Relaxed surfaces of MgV2O6 (C2/m)

Miller indices refer to the conventional cell with roughly a = 9.3 Å, b = 3.5 Å, c = 6.7 Å, beta = 111.8°. A slab's termination, or an adsorbate's site, needn't be the most stable one. Unless it was free, the lattice is the bulk crystal's, which may come from another functional.

A (20-1) slab with H added as an adsorbate (1 H, 4 Mg, 24 O and 8 V atoms, net moment 1 μB), relaxed in r2SCAN with the first 10 atoms held:
37
Lattice="6.8771 0 0 1.7193 6.6717 0 0 0 24.6452" pbc="T T F"
O 3.436 4.081 6.004
O 6.873 4.085 6.004
V 3.436 3.994 7.572
V 6.874 3.996 7.571
O 3.436 2.33 8.02
O 6.875 2.331 8.017
O 1.717 4.585 7.989
O 5.154 4.586 7.99
Mg 1.715 1.598 8.976
Mg 5.155 1.597 8.976
O 3.431 5.041 9.525
O 3.533 0.334 9.576
O 6.806 0.397 9.62
O 6.888 4.861 9.677
V 1.718 5.423 9.962
V 5.163 5.383 9.981
O 4.959 2.94 10.453
O 1.974 2.721 10.555
O 1.833 5.306 11.624
O 5.046 5.369 11.657
V 5.204 2.778 12.104
V 1.694 2.718 12.191
O 6.902 3.235 12.15
O 5.305 1.136 12.365
O 1.588 1.087 12.669
O 3.449 2.989 12.764
Mg 5.107 6.619 13.189
Mg 8.546 6.557 13.152
O 5.351 3.687 14.029
O 1.555 3.79 14.029
O 6.818 6.07 14.151
O 3.481 5.816 14.425
V 3.456 3.777 14.528
V 6.867 4.4 14.656
H 3.479 6.228 15.299
O 3.418 2.894 15.83
O 6.865 4.342 16.234

A (20-1) slab with H added as an adsorbate (1 H, 4 Mg, 24 O and 8 V atoms, net moment 1 μB), relaxed in r2SCAN with the first 10 atoms held:
37
Lattice="6.8771 0 0 1.7193 6.6717 0 0 0 24.6452" pbc="T T F"
O 3.436 4.081 6.004
O 6.873 4.085 6.004
V 3.436 3.994 7.572
V 6.874 3.996 7.571
O 3.436 2.33 8.02
O 6.875 2.331 8.017
O 1.717 4.585 7.989
O 5.154 4.586 7.99
Mg 1.715 1.598 8.976
Mg 5.155 1.597 8.976
O 3.478 0.354 9.579
O 6.838 0.383 9.601
O 6.88 4.893 9.638
O 3.432 4.988 9.573
V 1.714 5.414 9.974
V 5.159 5.397 9.976
O 1.856 2.793 10.532
O 5.023 2.862 10.495
O 1.756 5.338 11.639
O 5.119 5.348 11.646
V 1.693 2.759 12.19
V 5.179 2.781 12.155
O 6.874 3.261 12.323
O 5.202 1.147 12.517
O 1.668 1.129 12.62
O 3.44 3.219 12.681
Mg 1.706 6.573 13.188
Mg 5.165 6.581 13.192
O 1.601 3.605 14.145
O 6.866 5.909 14.143
O 5.278 3.579 14.209
O 3.457 5.782 14.167
V 3.44 4.102 14.438
V 6.88 4.263 14.703
O 3.37 3.564 16.143
O 6.981 4.27 16.28
H 2.493 3.548 16.552

A (20-1) slab (4 Mg, 24 O and 8 V atoms), relaxed in r2SCAN with the first 10 atoms held:
36
Lattice="6.8771 0 0 1.7193 6.6717 0 0 0 24.6452" pbc="T T F"
O 3.436 4.081 6.004
O 6.873 4.085 6.004
V 3.436 3.994 7.572
V 6.874 3.996 7.571
O 3.436 2.33 8.02
O 6.875 2.331 8.017
O 1.717 4.585 7.989
O 5.154 4.586 7.99
Mg 1.715 1.598 8.976
Mg 5.155 1.597 8.976
O 3.436 0.369 9.591
O 6.874 0.37 9.593
O 3.435 4.936 9.607
O 6.874 4.934 9.606
V 1.716 5.405 9.974
V 5.155 5.405 9.975
O 1.719 2.821 10.526
O 5.152 2.826 10.523
O 1.717 5.335 11.639
O 5.154 5.341 11.641
V 1.715 2.759 12.191
V 5.156 2.758 12.19
O 1.71 1.123 12.58
O 5.161 1.122 12.572
O 3.435 3.224 12.563
O 6.874 3.232 12.552
Mg 1.717 6.565 13.185
Mg 5.154 6.567 13.188
O 3.438 5.831 14.145
O 6.872 5.833 14.14
O 1.713 3.581 14.174
O 5.157 3.576 14.174
V 3.436 4.166 14.589
V 6.873 4.171 14.594
O 3.435 4.074 16.157
O 6.873 4.09 16.162
